Relaxed structures: Hf3GaN

One point defect at a time was put into Hf3GaN: N vacancy; Hf interstitial; H interstitial. The perfect cell has 30 atoms. Its lattice was held, and the atoms relaxed.

A neutral N vacancy in Hf3GaN (Cmcm), 30-atom cell, relaxed in r2SCAN:
{"group": "C2/m", "cell": {"a": 11.231, "b": 10.023, "c": 8.703, "beta": 90.0}, "sites": [["Ga", "4i", 0.2497, 0, 0.7522], ["Ga", "8j", 0.2475, 0.1661, 0.2525], ["Hf", "4i", 0.0463, 0, 0.2438], ["Hf", "4i", 0.1283, 0.5, 0.5462], ["Hf", "4i", 0.131, 0.5, 0.9539], ["Hf", "8j", 0.0498, 0.3338, 0.2495], ["Hf", "8j", 0.1291, 0.1661, 0.5425], ["Hf", "8j", 0.1317, 0.1758, 0.9562], ["N", "2c", 0, 0, 0.5], ["N", "4g", 0, 0.3383, 0], ["N", "4h", 0, 0.3329, 0.5]]}

A neutral N vacancy in Hf3GaN (Cmcm), 30-atom cell, relaxed in PBEsol:
{"group": "C2/m", "cell": {"a": 11.164, "b": 9.946, "c": 8.667, "beta": 90.0}, "sites": [["Ga", "4i", 0.25, 0.5, 0.2478], ["Ga", "8j", 0.2475, 0.1659, 0.2522], ["Hf", "4i", 0.0455, 0, 0.2449], ["Hf", "4i", 0.1279, 0.5, 0.5458], ["Hf", "4i", 0.1303, 0.5, 0.9543], ["Hf", "8j", 0.0489, 0.3336, 0.2497], ["Hf", "8j", 0.1288, 0.1662, 0.5426], ["Hf", "8j", 0.1313, 0.1753, 0.9565], ["N", "2c", 0, 0, 0.5], ["N", "4g", 0, 0.3376, 0], ["N", "4h", 0, 0.3328, 0.5]]}

A neutral Hf interstitial in Hf3GaN (Cmcm), 30-atom cell, relaxed in r2SCAN:
{"group": "Amm2", "cell": {"a": 8.703, "b": 10.023, "c": 11.231}, "sites": [["Ga", "2a", 0, 0, 0.0945], ["Ga", "2b", 0.5, 0, 0.5894], ["Ga", "4d", 0, 0.1706, 0.5815], ["Ga", "4e", 0.5, 0.2448, 0.1047], ["Hf", "2a", 0, 0, 0.3805], ["Hf", "2b", 0.5, 0, 0.0672], ["Hf", "2b", 0.5, 0, 0.3111], ["Hf", "4c", 0.2042, 0, 0.6978], ["Hf", "4c", 0.2464, 0, 0.9522], ["Hf", "4d", 0, 0.1759, 0.8742], ["Hf", "4e", 0.5, 0.1533, 0.817], ["Hf", "8f", 0.2137, 0.164, 0.2033], ["Hf", "8f", 0.283, 0.1655, 0.4623], ["N", "4c", 0.2481, 0, 0.3349], ["N", "8f", 0.2454, 0.1685, 0.8296]]}

A neutral Hf interstitial in Hf3GaN (Cmcm), 30-atom cell, relaxed in PBEsol:
{"group": "Amm2", "cell": {"a": 8.667, "b": 9.946, "c": 11.164}, "sites": [["Ga", "2a", 0, 0, 0.096], ["Ga", "2b", 0.5, 0, 0.589], ["Ga", "4d", 0, 0.1708, 0.5816], ["Ga", "4e", 0.5, 0.246, 0.1054], ["Hf", "2a", 0, 0, 0.3795], ["Hf", "2b", 0.5, 0, 0.0676], ["Hf", "2b", 0.5, 0, 0.3104], ["Hf", "4c", 0.2055, 0, 0.6983], ["Hf", "4c", 0.2454, 0, 0.9527], ["Hf", "4d", 0, 0.176, 0.8728], ["Hf", "4e", 0.5, 0.1527, 0.8187], ["Hf", "8f", 0.2144, 0.1642, 0.2035], ["Hf", "8f", 0.2828, 0.1655, 0.4615], ["N", "4c", 0.2479, 0, 0.3345], ["N", "8f", 0.2457, 0.1681, 0.8294]]}

A neutral H interstitial in Hf3GaN (Cmcm), 30-atom cell, relaxed in r2SCAN:
{"group": "Amm2", "cell": {"a": 8.703, "b": 10.023, "c": 11.231}, "sites": [["Ga", "2a", 0, 0, 0.0698], ["Ga", "2b", 0.5, 0, 0.5785], ["Ga", "4d", 0, 0.1665, 0.5702], ["Ga", "4e", 0.5, 0.1672, 0.079], ["H", "2a", 0, 0, 0.7799], ["Hf", "2a", 0, 0, 0.3754], ["Hf", "2b", 0.5, 0, 0.2745], ["Hf", "4c", 0.2047, 0, 0.694], ["Hf", "4c", 0.3001, 0, 0.9546], ["Hf", "4d", 0, 0.1703, 0.8769], ["Hf", "4e", 0.5, 0.1669, 0.775], ["Hf", "8f", 0.2012, 0.1666, 0.1961], ["Hf", "8f", 0.2984, 0.1665, 0.4537], ["N", "4c", 0.25, 0, 0.3245], ["N", "8f", 0.2496, 0.1656, 0.825]]}

A neutral H interstitial in Hf3GaN (Cmcm), 30-atom cell, relaxed in PBEsol:
{"group": "Amm2", "cell": {"a": 8.667, "b": 9.946, "c": 11.164}, "sites": [["Ga", "2a", 0, 0, 0.07], ["Ga", "2b", 0.5, 0, 0.5784], ["Ga", "4d", 0, 0.1666, 0.5706], ["Ga", "4e", 0.5, 0.1671, 0.0788], ["H", "2a", 0, 0, 0.7781], ["Hf", "2a", 0, 0, 0.3749], ["Hf", "2b", 0.5, 0, 0.2753], ["Hf", "4c", 0.2056, 0, 0.6947], ["Hf", "4c", 0.2991, 0, 0.9541], ["Hf", "4d", 0, 0.1702, 0.8758], ["Hf", "4e", 0.5, 0.1669, 0.7759], ["Hf", "8f", 0.2019, 0.1664, 0.1965], ["Hf", "8f", 0.2978, 0.1666, 0.4534], ["N", "4c", 0.25, 0, 0.3247], ["N", "8f", 0.2498, 0.166, 0.825]]}
